Relaxed structures: NaYAsBr

One point defect at a time was put into NaYAsBr: Br vacancy; Y interstitial. The perfect cell has 32 atoms. Its lattice was held, and the atoms relaxed.

NaYAsBr (P4/mmm), relaxed in PBEsol (VASP):
{"group": "P4/mmm", "cell": {"a": 4.044, "c": 5.974}, "sites": [["As", "1c", 0.5, 0.5, 0], ["Br", "1b", 0, 0, 0.5], ["Na", "1d", 0.5, 0.5, 0.5], ["Y", "1a", 0, 0, 0]]}

A neutral Br vacancy in NaYAsBr (P4/mmm), 32-atom cell, relaxed in PBEsol (VASP):
{"group": "I4/mmm", "cell": {"a": 11.438, "c": 11.949}, "sites": [["As", "16n", 0, 0.2491, 0.2481], ["Br", "2b", 0, 0, 0.5], ["Br", "4c", 0, 0.5, 0], ["Br", "8h", 0.249, 0.249, 0.5], ["Na", "8i", 0, 0.2387, 0], ["Na", "8j", 0, 0.2515, 0.5], ["Y", "4d", 0, 0.5, 0.25], ["Y", "4e", 0, 0, 0.2559], ["Y", "8f", 0.25, 0.25, 0.25]]}

A neutral Y interstitial in NaYAsBr (P4/mmm), 32-atom cell, relaxed in PBEsol (VASP):
33
Lattice="8.0876 0 5.9745 0 8.0876 5.9745 -8.0876 0 5.9745" pbc="T T T"
As 2.189 2.022 5.806
Y 4.236 0.019 5.917
As -1.868 2.022 5.922
Y 0.158 4.053 5.896
As -1.818 6.099 5.979
As -5.864 2.022 6.083
Y -3.855 4.187 6.199
Na 1.917 2.022 8.559
Na 6.429 2.022 8.691
Br 4.253 4.224 8.829
Br -3.835 7.907 8.829
Y -5.849 2.022 8.937
Na -1.798 2.022 8.905
Br -7.852 4.049 8.923
Br 0.154 4.06 8.926
Br 0.236 8.083 8.923
Br -3.86 4.059 9.009
Na 2.16 6.018 8.963
Na -5.927 6.114 8.963
Na -1.776 6.058 8.98
Na 4.095 2.022 10.116
As -1.815 2.022 11.854
Y -3.852 4.025 11.892
Y 0.211 4.045 11.917
As -5.891 6.034 11.933
As 2.196 6.097 11.933
Y -7.877 8.086 11.917
Y 0.158 8.078 11.87
As -1.818 6.033 11.953
Y -3.855 7.944 12.174
Br 0.154 8.072 14.9
Na -1.776 6.074 14.955
Br -3.86 8.073 14.983
